Relaxed structures: Fm-3m CaS(100) on R3m InSe(0001)

5 cells of CaS(100) on 6 of InSe(0001), with [011] along [1-210]; the film is strained by +4.0% and +0.1% in the plane and −0.5% along its normal. The learned potential PET-MAD placed the film on the substrate, for up to three pairs of terminations. DFT then relaxed up to 6 Å on each side of the interface, with the rest of the substrate held and the rest of the film rigid, and the same atoms of each slab alone.

The interface (35 Ca, 36 In, 35 S and 36 Se atoms), relaxed in r2SCAN+rVV10:
142
Lattice="4.022 0 0 0 20.8989 0 0 0 56" pbc="T T F"
Se 0.005 0.006 6.794
Se 2.016 3.489 6.794
Se 0.005 6.972 6.794
Se 2.016 10.455 6.794
Se 0.005 13.938 6.794
Se 2.016 17.422 6.794
In 0.005 2.328 8.068
In 2.016 5.812 8.068
In 0.005 9.295 8.068
In 2.016 12.778 8.068
In 0.005 16.261 8.068
In 2.016 19.744 8.068
In 0 2.322 10.863
In 2.011 5.805 10.863
In 0 9.288 10.863
In 2.011 12.772 10.863
In 0 16.255 10.863
In 2.011 19.738 10.863
Se 0 0 12.133
Se 2.011 3.483 12.133
Se 0 6.966 12.133
Se 2.011 10.45 12.133
Se 0 13.933 12.133
Se 2.011 17.416 12.133
Se 0 2.322 15.238
Se 2.011 5.805 15.238
Se 0 9.288 15.238
Se 2.011 12.772 15.238
Se 0 16.255 15.238
Se 2.011 19.738 15.238
In 2.011 1.161 16.507
In 0 4.644 16.507
In 2.011 8.127 16.507
In 0 11.611 16.507
In 2.011 15.094 16.507
In 0 18.577 16.507
In 2.011 1.161 19.295
In 0 4.644 19.295
In 2.011 8.127 19.295
In 0 11.611 19.295
In 2.011 15.094 19.295
In 0 18.577 19.295
Se 0 2.322 20.566
Se 2.011 5.805 20.566
Se 0 9.288 20.566
Se 2.011 12.772 20.566
Se 0 16.255 20.566
Se 2.011 19.738 20.566
Se 2.011 1.161 23.67
Se 0 4.644 23.67
Se 2.011 8.127 23.67
Se 0 11.611 23.67
Se 2.011 15.094 23.67
Se 0 18.577 23.67
In 2.016 10.459 24.938
In 4.017 13.935 24.915
In 2.016 17.413 24.918
In 4.016 20.892 24.935
In 2.016 3.481 24.952
In 4.017 6.971 24.951
In 2.031 10.505 27.724
In 3.996 13.961 27.669
In 2.033 17.394 27.678
In 4.003 20.843 27.725
In 2.02 3.45 27.768
In 4.003 6.989 27.763
Se 1.972 15.088 28.949
Se 1.977 1.104 29.013
Se 0.023 4.647 29.029
Se 1.977 8.186 29.014
Se 0.034 11.668 28.985
Se 0.035 18.515 28.979
S 2.947 2.568 32.246
S 2.948 6.718 32.248
Ca 0.933 0.486 32.314
Ca 0.919 4.644 32.308
Ca 0.931 8.799 32.314
S 2.905 10.888 32.262
Ca 0.92 12.984 32.326
S 2.973 15.091 32.278
Ca 0.919 17.198 32.326
S 2.906 19.295 32.26
S 0.922 0.472 35.085
Ca 2.936 2.56 35.069
S 0.926 4.643 35.086
Ca 2.936 6.725 35.07
S 0.922 8.813 35.086
Ca 2.931 10.9 35.074
S 0.924 12.995 35.087
Ca 2.938 15.091 35.078
S 0.924 17.188 35.087
Ca 2.931 19.283 35.073
Ca 0.923 0.463 37.899
S 2.934 2.552 37.899
Ca 0.923 4.642 37.899
S 2.934 6.732 37.899
Ca 0.923 8.822 37.899
S 2.934 10.912 37.899
Ca 0.923 13.002 37.899
S 2.934 15.092 37.899
Ca 0.923 17.182 37.899
S 2.934 19.272 37.899
S 0.923 0.463 40.725
Ca 2.934 2.552 40.725
S 0.923 4.642 40.725
Ca 2.934 6.732 40.725
S 0.923 8.822 40.725
Ca 2.934 10.912 40.725
S 0.923 13.002 40.725
Ca 2.934 15.092 40.725
S 0.923 17.182 40.725
Ca 2.934 19.272 40.725
Ca 0.923 0.463 43.552
S 2.934 2.552 43.552
Ca 0.923 4.642 43.552
S 2.934 6.732 43.552
Ca 0.923 8.822 43.552
S 2.934 10.912 43.552
Ca 0.923 13.002 43.552
S 2.934 15.092 43.552
Ca 0.923 17.182 43.552
S 2.934 19.272 43.552
S 0.923 0.462 46.356
Ca 2.938 2.552 46.391
S 0.923 4.641 46.356
Ca 2.938 6.732 46.391
S 0.923 8.821 46.356
Ca 2.938 10.912 46.391
S 0.923 13.001 46.356
Ca 2.938 15.092 46.391
S 0.923 17.181 46.356
Ca 2.938 19.271 46.391
Ca 0.927 0.46 49.125
Ca 0.927 4.639 49.125
Ca 0.927 8.819 49.125
Ca 0.927 12.999 49.125
Ca 0.927 17.179 49.125
S 2.937 2.551 49.208
S 2.937 6.73 49.208
S 2.937 10.91 49.208
S 2.937 15.09 49.208
S 2.937 19.27 49.208

The strained slab of Fm-3m CaS(100) alone (35 Ca and 35 S atoms), relaxed in r2SCAN+rVV10:
70
Lattice="4.022 0 0 0 20.8989 0 0 0 30.24" pbc="T T F"
S 2.931 2.553 6.637
S 2.931 6.734 6.636
S 2.932 10.914 6.637
S 2.931 15.094 6.637
S 2.932 19.274 6.637
Ca 0.922 0.463 6.722
Ca 0.919 4.642 6.722
Ca 0.923 8.821 6.722
Ca 0.922 13.003 6.721
Ca 0.92 17.183 6.724
S 0.918 0.466 9.487
Ca 2.93 2.555 9.456
S 0.918 4.646 9.489
Ca 2.93 6.734 9.456
S 0.918 8.826 9.488
Ca 2.93 10.913 9.455
S 0.919 13.005 9.487
Ca 2.93 15.092 9.456
S 0.919 17.185 9.487
Ca 2.93 19.273 9.456
Ca 0.919 0.467 12.294
S 2.93 2.557 12.294
Ca 0.919 4.646 12.294
S 2.93 6.736 12.294
Ca 0.919 8.826 12.294
S 2.93 10.916 12.294
Ca 0.919 13.006 12.294
S 2.93 15.096 12.294
Ca 0.919 17.186 12.294
S 2.93 19.276 12.294
S 0.919 0.467 15.121
Ca 2.93 2.557 15.121
S 0.919 4.646 15.121
Ca 2.93 6.736 15.121
S 0.919 8.826 15.121
Ca 2.93 10.916 15.121
S 0.919 13.006 15.121
Ca 2.93 15.096 15.121
S 0.919 17.186 15.121
Ca 2.93 19.276 15.121
Ca 0.919 0.467 17.947
S 2.93 2.557 17.947
Ca 0.919 4.646 17.947
S 2.93 6.736 17.947
Ca 0.919 8.826 17.947
S 2.93 10.916 17.947
Ca 0.919 13.006 17.947
S 2.93 15.096 17.947
Ca 0.919 17.186 17.947
S 2.93 19.276 17.947
S 0.919 0.466 20.751
Ca 2.934 2.557 20.786
S 0.919 4.646 20.751
Ca 2.934 6.736 20.786
S 0.919 8.825 20.751
Ca 2.934 10.916 20.786
S 0.919 13.005 20.751
Ca 2.934 15.096 20.786
S 0.919 17.185 20.751
Ca 2.934 19.276 20.786
Ca 0.923 0.464 23.52
Ca 0.923 4.644 23.52
Ca 0.923 8.823 23.52
Ca 0.923 13.003 23.52
Ca 0.923 17.183 23.52
S 2.933 2.555 23.604
S 2.933 6.735 23.604
S 2.933 10.914 23.604
S 2.933 15.094 23.604
S 2.933 19.274 23.604
